Relaxed structures from a DFT study of Zr on Hf's site in free-standing monolayer 1T-HfSe2

They can include metastable forms and reference structures, such as a clean host or a free molecule. Learned potentials proposed many of the starting structures, and made any amorphous part.

A slab (Hf35Se72Zr, charge +2), relaxed in r2SCAN+rVV10:
108
Lattice="22.5286 0 0 -11.2643 19.5103 0 0 0 19" pbc="T T F"
Se 1.985 1.146 7.747
Se 20.556 1.183 7.742
Se 11.303 17.208 7.746
Se 7.463 17.314 7.818
Se 5.722 1.13 7.907
Se 16.824 1.138 7.922
Se 3.841 4.392 7.907
Se 18.653 4.441 7.926
Se 13.172 13.933 7.932
Se 5.609 14.05 7.935
Se 9.398 14.001 7.928
Se 3.708 17.341 7.932
Se 9.403 1.102 8.005
Se 13.114 1.12 8.004
Se 0.015 4.296 7.977
Se 7.614 4.397 7.973
Se 1.879 7.581 8.004
Se 5.657 7.594 8.008
Se -0.017 10.827 8.041
Se 3.747 10.816 8.007
Se 7.528 10.798 8.01
Se -1.897 14.081 8.041
Se 1.848 14.073 7.997
Se -3.761 17.347 8.004
Se -0.025 17.346 8.004
Se -7.537 17.374 7.98
Se 11.308 4.373 8.054
Se 15.011 4.383 8.068
Se -1.906 7.589 8.063
Se 9.44 7.609 8.056
Se 13.17 7.605 8.124
Se 16.887 7.606 8.123
Se -3.776 10.827 8.106
Se 11.301 10.81 8.073
Se 15.03 10.823 8.126
Se -5.646 14.065 8.065
Zr 11.211 19.478 9.005
Hf 20.451 3.353 9.281
Hf 13.13 16.035 9.287
Hf 3.84 0.097 9.388
Hf 2.005 3.277 9.387
Hf 5.601 16.241 9.438
Hf 9.338 16.232 9.371
Hf 7.462 19.481 9.366
Hf 5.71 3.297 9.463
Hf 0.018 6.499 9.545
Hf 3.739 12.999 9.539
Hf 7.485 13.002 9.501
Hf 1.862 16.25 9.536
Hf -5.628 16.277 9.548
Hf 3.738 19.492 9.495
Hf 7.557 0.018 9.556
Hf 11.278 -0.002 9.566
Hf 16.815 3.235 9.59
Hf 9.412 3.269 9.583
Hf 13.119 3.254 9.616
Hf 3.794 6.536 9.557
Hf 7.537 6.517 9.585
Hf 9.377 9.734 9.622
Hf -1.857 9.765 9.62
Hf 1.879 9.751 9.578
Hf 5.637 9.768 9.57
Hf 11.209 12.944 9.597
Hf -3.737 13.02 9.622
Hf 0.001 13.008 9.594
Hf -1.88 16.262 9.576
Hf 11.282 6.514 9.658
Hf 15.013 6.507 9.702
Hf -3.769 6.56 9.671
Hf 13.142 9.748 9.705
Hf -5.626 9.758 9.699
Hf -7.468 12.965 9.675
Se 9.428 18.453 10.799
Se 18.876 2.128 10.964
Se 3.859 2.229 10.987
Se 7.525 15.216 10.997
Se 11.281 15.285 10.969
Se 5.675 18.422 10.993
Se 0.441 1.688 11.079
Se 15.042 2.116 11.133
Se 7.517 2.185 11.094
Se -1.842 5.272 11.06
Se 1.886 5.322 11.053
Se 5.65 5.417 11.095
Se 0.022 8.621 11.143
Se 3.758 8.654 11.13
Se 1.89 11.919 11.129
Se 5.634 11.943 11.1
Se 9.354 11.969 11.14
Se -3.786 15.219 11.144
Se 0.003 15.189 11.128
Se 3.78 15.191 11.062
Se -7.618 15.278 11.064
Se -1.89 18.439 11.128
Se 1.896 18.42 11.095
Se -5.711 18.483 11.054
Se -9.581 19.048 11.079
Se 11.272 2.153 11.152
Se 9.38 5.415 11.165
Se 13.139 5.396 11.217
Se 16.921 5.371 11.188
Se -3.719 8.662 11.231
Se 7.5 8.685 11.156
Se 11.244 8.679 11.221
Se -1.865 11.93 11.175
Se -5.621 11.957 11.233
Se 13.113 11.967 11.193
Se 15.028 8.675 11.258

A slab (Hf35Se72Zr, charge +2), relaxed in r2SCAN+rVV10:
108
Lattice="22.5286 0 0 -11.2643 19.5103 0 0 0 19" pbc="T T F"
Se 1.901 1.093 7.932
Se 13.135 1.086 7.949
Se 16.887 1.085 7.935
Se 20.633 1.094 7.924
Se 0.002 4.338 7.93
Se 3.763 4.338 7.942
Se 15.012 4.337 7.942
Se 18.767 4.34 7.93
Se -1.879 7.592 7.93
Se 1.881 7.59 7.933
Se 5.637 7.588 7.944
Se 13.137 7.588 7.947
Se 16.89 7.591 7.937
Se -3.757 10.844 7.94
Se 0 10.844 7.937
Se 3.757 10.84 7.938
Se 7.511 10.836 7.943
Se 11.263 10.837 7.946
Se 15.016 10.84 7.944
Se -5.632 14.093 7.948
Se -1.879 14.096 7.948
Se 1.875 14.094 7.943
Se 5.631 14.089 7.938
Se 9.387 14.084 7.939
Se 13.143 14.086 7.944
Se -7.504 17.342 7.947
Se 3.749 17.343 7.941
Se 7.506 17.34 7.933
Se 11.267 17.319 7.931
Se 5.641 1.086 7.952
Se 9.387 1.086 7.957
Se 7.513 4.336 7.954
Se 11.261 4.336 7.953
Se 9.387 7.586 7.95
Se -3.753 17.346 7.955
Se -0.003 17.346 7.952
Zr 0 0 9.492
Hf 3.76 0.001 9.506
Hf 7.512 0.001 9.518
Hf 11.264 0.001 9.515
Hf 15.017 0.001 9.501
Hf 18.769 0.001 9.489
Hf -1.881 3.257 9.487
Hf 1.879 3.257 9.494
Hf 5.633 3.254 9.511
Hf 9.387 3.253 9.518
Hf 13.14 3.253 9.509
Hf 16.894 3.254 9.494
Hf -3.756 6.506 9.489
Hf 0 6.507 9.487
Hf 3.755 6.506 9.498
Hf 7.509 6.505 9.511
Hf 11.264 6.504 9.512
Hf 15.018 6.505 9.501
Hf -5.633 9.756 9.5
Hf -1.878 9.757 9.493
Hf 1.877 9.757 9.494
Hf 5.631 9.756 9.502
Hf 9.386 9.755 9.507
Hf 13.141 9.756 9.507
Hf -7.509 13.006 9.506
Hf -3.755 13.007 9.506
Hf 0 13.008 9.502
Hf 3.754 13.008 9.499
Hf 7.508 13.006 9.499
Hf 11.263 13.005 9.504
Hf -9.385 16.255 9.502
Hf -5.631 16.259 9.511
Hf -1.877 16.259 9.513
Hf 1.876 16.259 9.506
Hf 5.629 16.259 9.495
Hf 9.383 16.255 9.494
Se 18.774 2.17 11.049
Se -1.878 5.424 11.047
Se -0.003 2.191 11.055
Se 3.75 2.171 11.063
Se 7.508 2.171 11.076
Se 11.267 2.17 11.074
Se 15.023 2.169 11.061
Se 1.874 5.426 11.053
Se 5.628 5.424 11.067
Se 9.386 5.424 11.073
Se 13.145 5.422 11.067
Se 16.9 5.421 11.054
Se -3.753 8.67 11.054
Se -0.001 8.671 11.051
Se 3.752 8.674 11.058
Se 7.507 8.675 11.067
Se 11.264 8.674 11.068
Se 15.021 8.671 11.062
Se -5.631 11.92 11.064
Se -1.876 11.919 11.06
Se 1.878 11.921 11.058
Se 5.63 11.924 11.06
Se 9.384 11.925 11.063
Se 13.141 11.923 11.065
Se -7.51 15.172 11.066
Se -3.755 15.172 11.07
Se 0.002 15.172 11.067
Se 3.757 15.174 11.06
Se 7.506 15.174 11.056
Se 11.261 15.176 11.059
Se -9.374 18.418 11.065
Se -5.633 18.426 11.072
Se -1.876 18.426 11.076
Se 1.881 18.426 11.067
Se 5.632 18.427 11.055
Se 9.367 18.419 11.056

A slab (Hf35Se72Zr), relaxed in r2SCAN+rVV10:
108
Lattice="22.5286 0 0 -11.2643 19.5103 0 0 0 19" pbc="T T F"
Se 1.896 1.094 7.929
Se 5.64 1.086 7.939
Se 9.392 1.086 7.948
Se 16.889 1.086 7.95
Se 20.63 1.094 7.935
Se -0.001 4.339 7.938
Se 3.76 4.342 7.94
Se 7.514 4.339 7.948
Se 18.767 4.34 7.946
Se -1.879 7.59 7.946
Se 1.879 7.592 7.945
Se 5.636 7.591 7.95
Se -3.755 10.838 7.95
Se -5.631 14.087 7.945
Se -1.875 14.09 7.95
Se 13.141 14.083 7.947
Se -7.507 17.339 7.938
Se -3.75 17.342 7.943
Se 7.506 17.34 7.948
Se 11.262 17.318 7.935
Se 13.141 1.086 7.953
Se 11.266 4.338 7.954
Se 15.017 4.338 7.954
Se 9.389 7.589 7.956
Se 13.141 7.587 7.957
Se 16.893 7.589 7.952
Se 0.001 10.841 7.95
Se 3.757 10.841 7.953
Se 7.511 10.838 7.956
Se 11.264 10.836 7.956
Se 15.018 10.836 7.952
Se 1.879 14.091 7.954
Se 5.631 14.089 7.955
Se 9.385 14.083 7.952
Se 0.003 17.343 7.951
Se 3.753 17.342 7.953
Zr 0.001 -0.002 9.491
Hf 3.76 0 9.491
Hf 7.512 0.001 9.499
Hf 11.265 0 9.508
Hf 15.018 0.001 9.51
Hf 18.769 0.001 9.501
Hf -1.879 3.255 9.496
Hf 1.879 3.256 9.492
Hf 5.634 3.253 9.498
Hf 9.388 3.252 9.507
Hf 13.141 3.252 9.512
Hf 16.894 3.254 9.507
Hf -3.755 6.505 9.504
Hf 0.001 6.506 9.498
Hf 3.756 6.505 9.5
Hf 7.51 6.504 9.508
Hf 11.265 6.504 9.514
Hf 15.019 6.505 9.512
Hf -5.631 9.755 9.508
Hf -1.877 9.756 9.505
Hf 1.878 9.756 9.506
Hf 5.632 9.755 9.511
Hf 9.387 9.754 9.515
Hf 13.142 9.755 9.513
Hf -7.508 13.005 9.505
Hf -3.754 13.007 9.505
Hf 0 13.007 9.509
Hf 3.754 13.007 9.512
Hf 7.509 13.005 9.512
Hf 11.264 13.005 9.51
Hf -9.384 16.253 9.497
Hf -5.63 16.258 9.496
Hf -1.877 16.258 9.505
Hf 1.877 16.259 9.511
Hf 5.63 16.258 9.509
Hf 9.383 16.254 9.503
Se 3.755 2.168 11.05
Se 0.002 2.188 11.055
Se 7.508 2.167 11.058
Se 11.263 2.167 11.066
Se 15.02 2.169 11.067
Se 18.777 2.169 11.058
Se -1.876 5.422 11.055
Se 1.878 5.421 11.053
Se 5.63 5.418 11.059
Se 9.385 5.418 11.067
Se 13.142 5.419 11.069
Se 16.899 5.42 11.065
Se -3.753 8.672 11.063
Se 0 8.669 11.06
Se 3.753 8.669 11.063
Se 7.508 8.67 11.068
Se 11.265 8.671 11.071
Se 15.021 8.672 11.068
Se -5.631 11.924 11.063
Se -1.878 11.922 11.063
Se 1.876 11.921 11.066
Se 5.631 11.922 11.069
Se 9.388 11.924 11.069
Se 13.144 11.925 11.066
Se -7.506 15.176 11.056
Se -3.756 15.176 11.059
Se -0.002 15.175 11.065
Se 3.755 15.175 11.068
Se 7.509 15.175 11.065
Se 11.267 15.177 11.059
Se -9.368 18.419 11.055
Se -5.63 18.427 11.052
Se -1.879 18.427 11.061
Se 1.876 18.427 11.067
Se 5.631 18.427 11.064
Se 9.373 18.42 11.061

A slab (Hf35Se72Zr, charge +1, net moment 1 μB), relaxed in r2SCAN+rVV10:
108
Lattice="22.5286 0 0 -11.2643 19.5103 0 0 0 19" pbc="T T F"
Se 1.897 1.095 7.935
Se 5.638 1.086 7.945
Se 9.388 1.085 7.948
Se 13.139 1.086 7.947
Se 16.89 1.086 7.943
Se 20.632 1.094 7.935
Se 0 4.338 7.94
Se 3.76 4.34 7.944
Se 7.512 4.337 7.948
Se 11.264 4.337 7.949
Se 15.016 4.337 7.946
Se 18.769 4.34 7.942
Se -1.879 7.59 7.941
Se 1.879 7.59 7.942
Se 5.635 7.589 7.946
Se 9.388 7.587 7.949
Se 13.14 7.587 7.948
Se 16.893 7.589 7.944
Se -3.756 10.84 7.945
Se 0 10.841 7.944
Se 3.756 10.839 7.945
Se 7.51 10.837 7.946
Se 11.264 10.837 7.948
Se 15.018 10.838 7.947
Se -5.632 14.089 7.946
Se -1.877 14.092 7.946
Se 1.877 14.092 7.946
Se 5.631 14.089 7.944
Se 9.386 14.086 7.944
Se 13.142 14.086 7.945
Se -7.507 17.341 7.943
Se -3.752 17.343 7.947
Se 0 17.343 7.948
Se 3.752 17.343 7.944
Se 7.508 17.34 7.941
Se 11.264 17.32 7.936
Hf 3.761 0 9.5
Hf 7.514 0.001 9.506
Hf 11.265 0 9.507
Hf 15.018 0.001 9.503
Hf 18.77 0.001 9.498
Hf -1.88 3.255 9.498
Hf 1.877 3.255 9.499
Hf 5.632 3.252 9.505
Hf 9.387 3.253 9.507
Hf 13.14 3.252 9.507
Hf 16.893 3.254 9.501
Hf -3.755 6.505 9.499
Hf 0.001 6.506 9.497
Hf 3.755 6.504 9.502
Hf 7.51 6.504 9.506
Hf 11.265 6.504 9.508
Hf 15.018 6.505 9.505
Hf -5.632 9.755 9.503
Hf -1.878 9.756 9.501
Hf 1.878 9.756 9.501
Hf 5.631 9.754 9.504
Hf 9.387 9.754 9.507
Hf 13.142 9.756 9.507
Hf -7.508 13.005 9.505
Hf -3.754 13.007 9.504
Hf 0 13.006 9.504
Hf 3.754 13.007 9.503
Hf 7.508 13.003 9.502
Hf 11.263 13.005 9.505
Hf -9.385 16.252 9.501
Hf -5.63 16.259 9.502
Hf -1.877 16.258 9.506
Hf 1.876 16.259 9.505
Hf 5.629 16.259 9.499
Hf 9.381 16.253 9.502
Zr -11.263 19.506 9.496
Se 0 2.189 11.06
Se 3.755 2.168 11.059
Se 7.509 2.168 11.064
Se 11.265 2.168 11.065
Se 15.02 2.168 11.062
Se 18.773 2.168 11.057
Se -1.878 5.424 11.056
Se 1.877 5.424 11.057
Se 5.631 5.421 11.062
Se 9.386 5.42 11.065
Se 13.142 5.42 11.064
Se 16.897 5.42 11.06
Se -3.754 8.672 11.06
Se 0 8.671 11.058
Se 3.754 8.673 11.06
Se 7.509 8.672 11.064
Se 11.264 8.672 11.065
Se 15.02 8.671 11.063
Se -5.631 11.922 11.062
Se -1.877 11.922 11.061
Se 1.877 11.923 11.061
Se 5.631 11.923 11.061
Se 9.386 11.923 11.063
Se 13.142 11.923 11.063
Se -7.507 15.173 11.061
Se -3.755 15.174 11.062
Se 0 15.174 11.063
Se 3.755 15.175 11.06
Se 7.506 15.173 11.059
Se 11.264 15.174 11.06
Se -9.37 18.417 11.062
Se -5.63 18.426 11.061
Se -1.877 18.426 11.064
Se 1.877 18.426 11.063
Se 5.629 18.426 11.058
Se 9.369 18.418 11.062

A slab (Hf35Se72Zr), relaxed in HSE06:
108
Lattice="22.623 0 0 -11.3115 19.5921 0 0 0 19" pbc="T T F"
Se 9.422 1.087 7.943
Se 13.194 1.088 7.933
Se 16.967 1.088 7.935
Se 20.729 1.095 7.942
Se 0.004 4.353 7.947
Se 7.538 4.35 7.944
Se 11.309 4.351 7.935
Se 15.082 4.352 7.932
Se 18.855 4.354 7.938
Se -1.883 7.618 7.938
Se 1.886 7.617 7.94
Se 5.655 7.616 7.937
Se 9.424 7.617 7.932
Se 13.196 7.619 7.93
Se 16.969 7.62 7.932
Se -3.769 10.886 7.934
Se 0 10.884 7.933
Se 3.77 10.883 7.93
Se 7.54 10.883 7.929
Se 11.312 10.886 7.933
Se 15.083 10.887 7.935
Se 5.656 14.15 7.928
Se 9.428 14.15 7.936
Se -5.656 14.154 7.942
Se -1.887 14.152 7.935
Se 1.884 14.15 7.929
Se 13.199 14.153 7.944
Se -3.773 17.418 7.946
Se -0.003 17.416 7.935
Se 3.77 17.416 7.93
Se 7.544 17.415 7.936
Se 11.314 17.402 7.945
Se 1.9 1.095 7.953
Se 5.655 1.088 7.955
Se 3.772 4.353 7.951
Se -7.541 17.419 7.954
Hf 3.774 0 9.517
Hf 7.542 0 9.508
Hf 11.312 -0.001 9.494
Hf 15.081 0 9.489
Hf 18.85 0 9.496
Hf -1.885 3.266 9.502
Hf 1.885 3.268 9.511
Hf 5.656 3.266 9.51
Hf 9.426 3.265 9.498
Hf 13.196 3.265 9.49
Hf 16.966 3.267 9.49
Hf -3.77 6.531 9.492
Hf 0.001 6.533 9.5
Hf 3.772 6.532 9.501
Hf 7.541 6.53 9.495
Hf 11.312 6.53 9.488
Hf 15.082 6.531 9.487
Hf -5.655 9.796 9.49
Hf -1.885 9.797 9.492
Hf 1.886 9.797 9.491
Hf 5.655 9.796 9.488
Hf 9.426 9.794 9.487
Hf 13.197 9.796 9.489
Hf -7.54 13.06 9.498
Hf -3.77 13.062 9.494
Hf 0 13.062 9.488
Hf 3.77 13.061 9.485
Hf 7.54 13.059 9.486
Hf 11.31 13.059 9.495
Hf -9.425 16.322 9.509
Hf -5.654 16.327 9.505
Hf -1.885 16.326 9.496
Hf 1.884 16.327 9.487
Hf 5.653 16.326 9.486
Hf 9.422 16.324 9.5
Zr -11.31 19.588 9.503
Se 15.081 2.176 11.047
Se 13.197 5.443 11.045
Se 16.965 5.443 11.047
Se -3.771 8.709 11.048
Se 7.541 8.71 11.047
Se 11.311 8.707 11.044
Se 15.082 8.706 11.045
Se -1.883 11.974 11.048
Se 1.886 11.975 11.045
Se 5.654 11.974 11.043
Se 9.423 11.97 11.046
Se 0.003 15.237 11.047
Se 3.77 15.237 11.043
Se 7.534 15.234 11.048
Se 1.886 18.501 11.047
Se 5.651 18.501 11.047
Se -0.003 2.19 11.066
Se 3.772 2.18 11.07
Se 7.546 2.178 11.063
Se 11.315 2.177 11.051
Se 18.849 2.176 11.052
Se -1.888 5.447 11.054
Se 1.886 5.45 11.062
Se 5.658 5.448 11.059
Se 9.429 5.444 11.05
Se 0 8.712 11.052
Se 3.772 8.713 11.05
Se -5.653 11.97 11.051
Se 13.196 11.969 11.05
Se -7.538 15.233 11.062
Se -3.766 15.236 11.056
Se 11.308 15.233 11.058
Se -9.419 18.496 11.072
Se -5.651 18.501 11.068
Se -1.88 18.501 11.057
Se 9.411 18.495 11.06

A slab (Hf35Se72Zr, charge -1, net moment 1 μB), relaxed in r2SCAN+rVV10:
108
Lattice="22.5286 0 0 -11.2643 19.5103 0 0 0 19" pbc="T T F"
Se 1.897 1.091 7.922
Se 5.639 1.084 7.927
Se 9.393 1.085 7.942
Se 13.143 1.084 7.946
Se 16.892 1.084 7.946
Se 20.63 1.089 7.924
Se 0 4.335 7.92
Se 3.761 4.34 7.918
Se 7.516 4.341 7.937
Se 11.267 4.34 7.943
Se 15.017 4.339 7.945
Se 18.768 4.337 7.926
Se -1.879 7.592 7.925
Se 1.882 7.594 7.921
Se 5.641 7.595 7.939
Se 9.391 7.594 7.95
Se 16.89 7.592 7.937
Se -3.758 10.844 7.94
Se 0.002 10.846 7.933
Se 3.762 10.846 7.947
Se 15.015 10.841 7.95
Se -5.633 14.089 7.948
Se -1.876 14.094 7.944
Se -7.509 17.337 7.942
Se -3.751 17.341 7.938
Se 11.261 17.316 7.934
Se 13.141 7.592 7.953
Se 7.515 10.843 7.955
Se 11.265 10.842 7.964
Se 1.882 14.095 7.954
Se 5.635 14.092 7.958
Se 9.388 14.085 7.965
Se 13.139 14.085 7.955
Se 0.005 17.343 7.952
Se 3.757 17.342 7.951
Se 7.509 17.339 7.955
Zr 0.002 -0.002 9.493
Hf 3.754 -0.001 9.487
Hf 7.508 0.001 9.495
Hf 11.265 0 9.505
Hf 15.022 0 9.509
Hf 18.776 0.003 9.503
Hf 5.632 3.249 9.484
Hf 9.387 3.25 9.496
Hf 13.143 3.249 9.503
Hf -1.873 3.251 9.484
Hf 1.879 3.253 9.478
Hf 16.897 3.251 9.495
Hf -3.753 6.499 9.484
Hf 0.002 6.504 9.473
Hf 3.758 6.501 9.482
Hf 7.509 6.502 9.498
Hf 11.265 6.502 9.509
Hf 15.019 6.503 9.502
Hf -5.631 9.755 9.5
Hf -1.877 9.756 9.488
Hf 1.879 9.755 9.49
Hf 5.633 9.756 9.505
Hf 9.386 9.755 9.519
Hf 13.143 9.756 9.516
Hf -7.508 13.009 9.512
Hf -3.754 13.01 9.502
Hf 0.002 13.008 9.502
Hf 3.756 13.009 9.513
Hf 7.509 13.009 9.521
Hf 11.263 13.007 9.524
Hf -5.632 16.262 9.5
Hf -1.878 16.262 9.506
Hf 1.878 16.262 9.514
Hf 5.632 16.262 9.517
Hf 9.383 16.259 9.515
Hf 13.14 16.256 9.506
Se 3.753 2.17 11.039
Se 18.778 2.173 11.05
Se -1.874 5.424 11.039
Se 1.875 5.422 11.032
Se 5.628 5.417 11.048
Se -0.001 8.665 11.039
Se 0.004 2.193 11.055
Se 7.506 2.169 11.054
Se 11.262 2.168 11.058
Se 15.021 2.171 11.065
Se 9.383 5.416 11.057
Se 13.144 5.418 11.064
Se 16.902 5.42 11.051
Se -3.75 8.668 11.05
Se 3.75 8.666 11.053
Se 7.505 8.665 11.064
Se 11.265 8.667 11.075
Se 15.025 8.668 11.062
Se -5.627 11.92 11.063
Se -1.877 11.917 11.053
Se 1.874 11.916 11.061
Se 5.627 11.917 11.07
Se 9.386 11.921 11.082
Se 13.146 11.921 11.074
Se -7.505 15.176 11.068
Se -3.755 15.173 11.058
Se -0.002 15.172 11.068
Se 3.752 15.172 11.071
Se 7.508 15.174 11.081
Se 11.267 15.177 11.071
Se -9.366 18.422 11.064
Se -5.631 18.427 11.051
Se -1.879 18.428 11.062
Se 1.875 18.428 11.066
Se 5.631 18.429 11.071
Se 9.37 18.421 11.067

A slab (Hf35Se72Zr, charge -2, net moment 2 μB), relaxed in r2SCAN+rVV10:
108
Lattice="22.5286 0 0 -11.2643 19.5103 0 0 0 19" pbc="T T F"
Se 1.898 1.096 7.924
Se 5.635 1.087 7.938
Se 9.389 1.087 7.941
Se 13.142 1.087 7.943
Se 16.894 1.087 7.94
Se 20.631 1.096 7.926
Se 0 4.334 7.941
Se 3.759 4.336 7.938
Se 7.511 4.337 7.949
Se 11.265 4.337 7.946
Se 18.77 4.336 7.939
Se -1.878 7.587 7.934
Se 1.879 7.587 7.934
Se 5.636 7.588 7.941
Se 9.388 7.588 7.947
Se 13.142 7.588 7.947
Se 16.894 7.587 7.942
Se -3.757 10.838 7.942
Se 0 10.838 7.936
Se 3.757 10.839 7.943
Se 7.512 10.838 7.944
Se 15.017 10.837 7.942
Se -5.633 14.091 7.935
Se -1.878 14.092 7.936
Se 1.88 14.092 7.937
Se 5.634 14.091 7.938
Se 9.389 14.087 7.941
Se 13.14 14.087 7.94
Se -7.511 17.343 7.942
Se -3.755 17.344 7.935
Se 0.001 17.345 7.943
Se 3.756 17.344 7.938
Se 7.51 17.343 7.944
Se 11.264 17.319 7.926
Se 15.019 4.337 7.95
Se 11.265 10.838 7.951
Zr 0 0 9.5
Hf 3.749 0 9.499
Hf 7.504 0.001 9.499
Hf 11.265 0 9.501
Hf 15.026 0 9.502
Hf 18.78 0 9.5
Hf -1.874 3.246 9.499
Hf 1.875 3.247 9.499
Hf 9.385 3.25 9.503
Hf 13.144 3.25 9.505
Hf 5.629 3.25 9.501
Hf 16.9 3.251 9.504
Hf -3.751 6.498 9.5
Hf 0 6.5 9.496
Hf 3.752 6.498 9.499
Hf 7.507 6.503 9.504
Hf 11.265 6.504 9.508
Hf 15.023 6.503 9.505
Hf -5.632 9.755 9.501
Hf -1.878 9.752 9.497
Hf 1.878 9.752 9.498
Hf 5.632 9.755 9.502
Hf 9.386 9.759 9.506
Hf 13.143 9.759 9.505
Hf -7.512 13.013 9.501
Hf -3.758 13.008 9.497
Hf 0 13.007 9.495
Hf 3.758 13.008 9.5
Hf 7.513 13.013 9.503
Hf 11.264 13.011 9.505
Hf -9.39 16.264 9.5
Hf -5.635 16.261 9.496
Hf -1.88 16.261 9.497
Hf 1.879 16.261 9.5
Hf 5.635 16.26 9.5
Hf 9.389 16.264 9.501
Se 0 2.191 11.073
Se 3.754 2.167 11.057
Se 7.509 2.167 11.065
Se 11.264 2.166 11.06
Se 15.02 2.167 11.067
Se 18.776 2.167 11.058
Se -1.875 5.423 11.061
Se 1.876 5.423 11.06
Se 5.63 5.419 11.065
Se 9.385 5.419 11.066
Se 13.144 5.419 11.067
Se 16.899 5.42 11.067
Se -3.753 8.673 11.059
Se 0 8.672 11.051
Se 3.753 8.673 11.059
Se 7.508 8.672 11.061
Se 11.265 8.673 11.067
Se 15.022 8.673 11.06
Se -5.629 11.924 11.06
Se -1.877 11.923 11.056
Se 1.877 11.923 11.057
Se 5.63 11.923 11.062
Se 9.387 11.925 11.068
Se 13.143 11.925 11.067
Se -7.505 15.175 11.061
Se -3.754 15.175 11.052
Se -0.001 15.174 11.057
Se 3.754 15.175 11.054
Se 7.507 15.175 11.063
Se 11.265 15.177 11.059
Se -9.366 18.415 11.074
Se -5.63 18.424 11.06
Se -1.877 18.424 11.059
Se 1.876 18.425 11.061
Se 5.631 18.424 11.063
Se 9.367 18.416 11.076

A slab (Hf35Se72Zr, charge -2), relaxed in r2SCAN+rVV10:
108
Lattice="22.5286 0 0 -11.2643 19.5103 0 0 0 19" pbc="T T F"
Se 1.896 1.092 7.924
Se 5.634 1.085 7.936
Se 9.389 1.085 7.936
Se 13.141 1.085 7.94
Se 16.893 1.084 7.937
Se 20.631 1.093 7.928
Se -0.001 4.334 7.935
Se 3.758 4.336 7.931
Se 7.511 4.337 7.943
Se 11.265 4.336 7.939
Se 15.017 4.336 7.943
Se 18.769 4.336 7.931
Se -1.879 7.588 7.926
Se 1.878 7.589 7.929
Se 5.636 7.59 7.935
Se 9.388 7.59 7.943
Se 13.141 7.588 7.939
Se 16.893 7.588 7.935
Se -3.758 10.84 7.937
Se 0 10.84 7.93
Se 3.757 10.841 7.941
Se 7.512 10.84 7.943
Se 15.016 10.839 7.938
Se -5.634 14.091 7.934
Se -1.879 14.092 7.934
Se 1.88 14.092 7.935
Se 5.634 14.091 7.942
Se 9.387 14.087 7.945
Se 13.139 14.087 7.944
Se -7.512 17.341 7.943
Se -3.755 17.342 7.933
Se 0.001 17.344 7.941
Se 3.756 17.342 7.938
Se 7.51 17.341 7.947
Se 11.263 17.318 7.931
Se 11.263 10.84 7.95
Zr 0 -0.001 9.501
Hf 3.752 0 9.498
Hf 7.506 0 9.497
Hf 11.264 0 9.499
Hf 15.022 0 9.501
Hf 18.776 0 9.501
Hf -1.875 3.25 9.494
Hf 1.876 3.249 9.494
Hf 9.387 3.25 9.499
Hf 13.144 3.25 9.499
Hf 5.631 3.25 9.496
Hf 16.898 3.251 9.498
Hf -3.754 6.499 9.492
Hf 0 6.502 9.487
Hf 3.753 6.5 9.493
Hf 7.508 6.503 9.499
Hf 11.265 6.503 9.502
Hf 15.021 6.503 9.498
Hf -5.632 9.754 9.495
Hf -1.879 9.753 9.49
Hf 1.877 9.754 9.492
Hf 5.632 9.755 9.499
Hf 9.387 9.756 9.505
Hf 13.143 9.757 9.502
Hf -7.51 13.01 9.501
Hf -3.756 13.007 9.495
Hf 0 13.007 9.493
Hf 3.756 13.007 9.5
Hf 7.511 13.01 9.506
Hf 11.264 13.008 9.509
Hf -9.389 16.259 9.503
Hf -5.634 16.26 9.497
Hf -1.88 16.26 9.496
Hf 1.877 16.26 9.499
Hf 5.633 16.26 9.504
Hf 9.387 16.26 9.506
Se -0.001 8.67 11.045
Se 0 2.193 11.068
Se 3.754 2.169 11.052
Se 7.509 2.167 11.061
Se 11.265 2.167 11.056
Se 15.02 2.169 11.063
Se 18.775 2.17 11.054
Se -1.876 5.424 11.051
Se 1.876 5.423 11.053
Se 5.631 5.419 11.057
Se 9.386 5.418 11.062
Se 13.144 5.418 11.06
Se 16.899 5.42 11.06
Se -3.753 8.672 11.054
Se 3.752 8.671 11.055
Se 7.508 8.67 11.057
Se 11.265 8.67 11.065
Se 15.023 8.67 11.055
Se -5.628 11.921 11.057
Se -1.878 11.921 11.054
Se 1.875 11.92 11.054
Se 5.628 11.92 11.064
Se 9.387 11.921 11.068
Se 13.144 11.921 11.067
Se -7.504 15.173 11.063
Se -3.753 15.173 11.051
Se -0.001 15.173 11.057
Se 3.753 15.173 11.056
Se 7.506 15.173 11.068
Se 11.266 15.175 11.063
Se -9.366 18.416 11.071
Se -5.629 18.424 11.061
Se -1.876 18.424 11.057
Se 1.875 18.425 11.062
Se 5.63 18.425 11.063
Se 9.368 18.417 11.076
